Crystal record: Nb3VSe8 (P-6m2)

Nb3VSe8 was modelled from Nb3VTe8 (P-6m2; itself a constructed crystal) by replacing Te by Se. Under r2SCAN+D3(BJ), the cell relaxed in another spin state than its last run found. The relaxed state has a net moment of 1.9 μB per cell, against 3.7, and lies 0.006 eV per cell higher.

r2SCAN+D3(BJ): meta-GGA DFT (our DFT code), gave the structure
HSE06+D3(BJ): hybrid DFT (our DFT code), relaxed for itself
rVV10: plane-wave DFT (our DFT code), relaxed for itself

Computing times, on virtual CPUs of a shared AMD EPYC server
Method | k-points | One run
r2SCAN+D3(BJ) (our DFT code) | 11×11×1 | 2.6 min on 1 CPU
rVV10 (our DFT code) | 11×11×1 | 2.1 min on 1 CPU
r2SCAN+rVV10 (our DFT code) | 11×11×1 | 53 s on 2 CPUs
SCAN+rVV10 (VASP) | 11×11×1 | not given
HSE06+D3(BJ) (our DFT code) | 10×10×1 | 1.8 min on 8 CPUs
PBEsol+DMFT (w2dynamics) | 12×12×2 | not given
One run is the wall time to compute the 12-atom cell from scratch, at fixed geometry with those k-points, plus any analysis of its bands, orbitals and charges, which differs between methods. DMFT's k-points and times are for primitive cells, which can have fewer atoms, and one run covers its bands and all the iterations of its loop.

r2SCAN+D3(BJ) tends to overstate a metal's moments. HSE06+D3(BJ) (our DFT code): In tests on layered crystals, this functional made a layer's own lattice about 1% too small, and put the layers about 3% too close. HSE06+D3(BJ) tends to make a metal's bands too wide and its moments too large, so a GGA is often nearer to measurement. Bulk Nb3VSe8 was computed with parallel spins. At its relaxed geometry under rVV10, the lower of two antiparallel starts ends within 15 meV per magnetic atom, so the true order is left open. That test may not hold for r2SCAN+D3(BJ), which finds much larger moments. A review of the runs doubts the spin moment per atom from SCAN+rVV10 (VASP), as a missing or small moment may come from starting with too little spin, or none.

The crystal is hexagonal (P-6m2). Its primitive cell in POSCAR format:
Nb3VSe8
1.0
3.4422 0 0
-1.7211 2.981 0
0 0 25.4511
V Nb Se
1 3 8
Direct
0.3333 0.6667 0.5
0 0 0
0.3333 0.6667 0.2543
0.3333 0.6667 0.7457
0 0 0.4392
0 0 0.5608
0.3333 0.6667 0.0658
0.3333 0.6667 0.9342
0.6667 0.3333 0.1882
0.6667 0.3333 0.8118
0.6667 0.3333 0.3198
0.6667 0.3333 0.6802

Method | Formation energy (eV/atom) | Spin moment per atom (μB) | Volume per atom (Å³) | Bulk modulus (GPa)
r2SCAN+D3(BJ) | −0.953 | 0.31 | 21.76 | 44
HSE06+D3(BJ) | −0.950 | 0.32 | 20.06 | n/a
rVV10 | −0.756 | 0.14 | 22.19 | 45

It has no band gap in r2SCAN+D3(BJ), and the states at the Fermi level are mainly Nb d and Se p. It has none in HSE06+D3(BJ) either. Dynamical mean-field theory (PBEsol+DMFT in w2dynamics; U = 3 eV and J = 0.48 eV on Nb d; U = 4.9 eV and J = 0.64 eV on V d; a static U of 3 eV on Se p) describes the paramagnet at 600 K. Such results depend on U and J, and some true Mott insulators stay metals. The paramagnet is a Fermi liquid. It has a mass enhancement of 1.4 and no large unscreened d moment.

At 0 K, rVV10 finds no imaginary vibration at the zone centre.